Relaxed surfaces of CuSe (Cmcm)

Miller indices refer to the conventional cell with roughly a = 3.9 Å, b = 7.0 Å, c = 17.1 Å. A slab's termination, or an adsorbate's site, needn't be the most stable one. Unless it was free, the lattice is the bulk crystal's, which may come from another functional.

A (001) slab with C added as an adsorbate (CCu18Se18), relaxed in RPBE with the first 24 atoms held:
37
Lattice="6.044 3.5772 0 -6.044 3.5772 0 0 0 29.2772" pbc="T T F"
Se -0.028 1.061 5.775
Se -2.043 4.638 5.775
Se 1.987 4.638 5.775
Cu -4.057 3.417 6.314
Cu -0.028 3.417 6.314
Cu 4.002 3.417 6.314
Cu -0.029 1.124 8.215
Cu -2.044 4.702 8.215
Cu 1.986 4.702 8.215
Se -2.044 2.336 9.076
Se 1.985 2.336 9.076
Se -0.029 5.913 9.076
Cu -2.045 2.362 11.463
Cu 1.984 2.362 11.463
Cu -0.031 5.939 11.463
Se -4.06 3.577 12.202
Se -0.03 3.577 12.202
Se 3.999 3.577 12.202
Se -4.059 3.579 14.668
Se -0.03 3.579 14.668
Se 3.999 3.579 14.668
Cu -0.03 1.216 15.407
Cu -2.044 4.793 15.407
Cu 1.985 4.793 15.407
Se 2.146 4.827 17.766
Se -2 4.875 17.847
Se 0.035 1.206 17.873
Cu -1.886 2.429 18.724
Cu 1.98 2.579 18.665
Cu 0.051 5.991 18.719
Cu -3.081 4.332 20.022
Cu 2.022 4.832 20.311
Cu -0.122 3.492 20.488
C 0.156 5.489 20.642
Se 1.982 2.534 21.243
Se -2.202 2.554 21.262
Se -0.408 6.421 21.998

A (001) slab with C added as an adsorbate (CCu18Se18), relaxed in RPBE with the first 24 atoms held:
37
Lattice="6.044 3.5772 0 -6.044 3.5772 0 0 0 29.2772" pbc="T T F"
Se -0.028 1.061 5.775
Se -2.043 4.638 5.775
Se 1.987 4.638 5.775
Cu -4.057 3.417 6.314
Cu -0.028 3.417 6.314
Cu 4.002 3.417 6.314
Cu -0.029 1.124 8.215
Cu -2.044 4.702 8.215
Cu 1.986 4.702 8.215
Se -2.044 2.336 9.076
Se 1.985 2.336 9.076
Se -0.029 5.913 9.076
Cu -2.045 2.362 11.463
Cu 1.984 2.362 11.463
Cu -0.031 5.939 11.463
Se -4.06 3.577 12.202
Se -0.03 3.577 12.202
Se 3.999 3.577 12.202
Se -4.059 3.579 14.668
Se -0.03 3.579 14.668
Se 3.999 3.579 14.668
Cu -0.03 1.216 15.407
Cu -2.044 4.793 15.407
Cu 1.985 4.793 15.407
Se 1.997 4.873 17.82
Se -0.1 1.227 17.869
Se -1.996 4.743 17.885
Cu 3.889 3.489 18.443
Cu -2.226 2.501 18.988
Cu 0.193 3.563 19.036
Cu 0.316 6.239 19.009
Cu 1.994 1.529 19.168
Cu -3.922 2.979 20.952
C -0.026 3.751 21.114
Se 1.692 2.899 21.173
Se -1.578 2.572 21.392
Se -0.11 5.678 21.377

A (001) slab with C added as an adsorbate (CCu18Se18), relaxed in RPBE with the first 24 atoms held:
37
Lattice="6.044 3.5772 0 -6.044 3.5772 0 0 0 29.2772" pbc="T T F"
Se -0.028 1.061 5.775
Se -2.043 4.638 5.775
Se 1.987 4.638 5.775
Cu -4.057 3.417 6.314
Cu -0.028 3.417 6.314
Cu 4.002 3.417 6.314
Cu -0.029 1.124 8.215
Cu -2.044 4.702 8.215
Cu 1.986 4.702 8.215
Se -2.044 2.336 9.076
Se 1.985 2.336 9.076
Se -0.029 5.913 9.076
Cu -2.045 2.362 11.463
Cu 1.984 2.362 11.463
Cu -0.031 5.939 11.463
Se -4.06 3.577 12.202
Se -0.03 3.577 12.202
Se 3.999 3.577 12.202
Se -4.059 3.579 14.668
Se -0.03 3.579 14.668
Se 3.999 3.579 14.668
Cu -0.03 1.216 15.407
Cu -2.044 4.793 15.407
Cu 1.985 4.793 15.407
Se -2.074 4.925 17.81
Se 2.019 4.926 17.809
Se -0.027 1.234 17.867
Cu -1.914 2.603 18.645
Cu 1.861 2.603 18.647
Cu -0.026 6.035 18.776
Cu -3.042 4.446 20.09
Cu 2.995 4.444 20.087
Cu -0.021 3.812 20.351
C -0.024 5.711 20.695
Se -2.009 2.668 21.222
Se 1.967 2.669 21.226
Se -0.02 6.617 22.153

A (001) slab with H added as an adsorbate (Cu18HSe18), relaxed in r2SCAN with the first 18 atoms held:
37
Lattice="5.895 3.4993 0 -5.895 3.4993 0 0 0 28.8906" pbc="T T F"
Se -0.033 1.007 5.756
Se -1.998 4.506 5.756
Se 1.932 4.506 5.756
Cu -3.964 3.309 6.371
Cu -0.034 3.309 6.371
Cu 3.896 3.309 6.371
Cu -0.03 1.079 8.141
Cu -1.995 4.579 8.141
Cu 1.935 4.579 8.141
Se -1.995 2.27 8.988
Se 1.935 2.27 8.988
Se -0.03 5.77 8.988
Cu -1.993 2.303 11.33
Cu 1.937 2.303 11.33
Cu -0.028 5.802 11.33
Se -3.958 3.496 12.027
Se -0.028 3.496 12.027
Se 3.902 3.496 12.027
Se -3.926 3.479 14.45
Se -0.01 3.502 14.453
Se 3.91 3.483 14.453
Cu -0.004 1.181 15.051
Cu -1.976 4.675 15.164
Cu 1.962 4.688 15.168
Se -0.151 1.28 17.427
Se -2.243 4.852 17.541
Se 1.694 4.862 17.548
Cu -2.146 2.504 17.632
Cu 1.654 2.569 18.325
Cu -0.312 6.06 18.328
Cu -1.217 4.252 19.9
Cu 2.734 4.283 19.89
Cu 0.62 0.845 19.958
Se -3.225 3.104 20.559
Se 0.75 3.101 20.56
Se 4.657 3.066 20.564
H -3.182 3.089 22.033

A (001) slab with CO added as an adsorbate (CCu18OSe18), relaxed in r2SCAN with the first 18 atoms held:
38
Lattice="5.895 3.4993 0 -5.895 3.4993 0 0 0 28.8906" pbc="T T F"
Se -0.033 1.007 5.756
Se -1.998 4.506 5.756
Se 1.932 4.506 5.756
Cu -3.964 3.309 6.371
Cu -0.034 3.309 6.371
Cu 3.896 3.309 6.371
Cu -0.03 1.079 8.141
Cu -1.995 4.579 8.141
Cu 1.935 4.579 8.141
Se -1.995 2.27 8.988
Se 1.935 2.27 8.988
Se -0.03 5.77 8.988
Cu -1.993 2.303 11.33
Cu 1.937 2.303 11.33
Cu -0.028 5.802 11.33
Se -3.958 3.496 12.027
Se -0.028 3.496 12.027
Se 3.902 3.496 12.027
Se -3.957 3.497 14.458
Se -0.029 3.497 14.458
Se 3.902 3.496 14.456
Cu -0.029 1.191 15.136
Cu -1.993 4.693 15.14
Cu 1.938 4.69 15.136
Se -0.024 1.224 17.491
Se -1.992 4.714 17.495
Se 1.932 4.724 17.491
Cu -1.993 2.395 18.18
Cu 1.951 2.422 18.18
Cu -0.042 5.921 18.183
Se -1.993 2.421 20.573
Se 1.981 2.507 20.576
Cu -3.952 3.678 20.568
Cu -0.033 3.677 20.568
Se -0.07 6.005 20.58
Cu 3.903 3.67 21.429
C 3.888 3.679 23.264
O 3.873 3.679 24.398

A (001) slab with CO added as an adsorbate (CCu18OSe18), relaxed in r2SCAN with the first 18 atoms held:
38
Lattice="5.895 3.4993 0 -5.895 3.4993 0 0 0 28.8906" pbc="T T F"
Se -0.033 1.007 5.756
Se -1.998 4.506 5.756
Se 1.932 4.506 5.756
Cu -3.964 3.309 6.371
Cu -0.034 3.309 6.371
Cu 3.896 3.309 6.371
Cu -0.03 1.079 8.141
Cu -1.995 4.579 8.141
Cu 1.935 4.579 8.141
Se -1.995 2.27 8.988
Se 1.935 2.27 8.988
Se -0.03 5.77 8.988
Cu -1.993 2.303 11.33
Cu 1.937 2.303 11.33
Cu -0.028 5.802 11.33
Se -3.958 3.496 12.027
Se -0.028 3.496 12.027
Se 3.902 3.496 12.027
Se -3.968 3.499 14.451
Se -0.028 3.507 14.45
Se 3.912 3.499 14.451
Cu -0.028 1.208 15.128
Cu -2.005 4.689 15.098
Cu 1.949 4.689 15.098
Se -2.02 4.704 17.516
Se 1.965 4.704 17.516
Se -0.028 1.249 17.554
Cu -0.028 5.915 17.69
Cu -2.01 2.414 18.364
Cu 1.954 2.414 18.364
Cu -0.028 2.208 19.832
Cu -2.697 4.318 19.835
Cu 2.641 4.318 19.835
Se -2.024 2.418 20.976
Se 1.968 2.417 20.976
Se -0.029 6.027 21.174
C -0.022 5.051 22.582
O -0.018 4.403 23.535
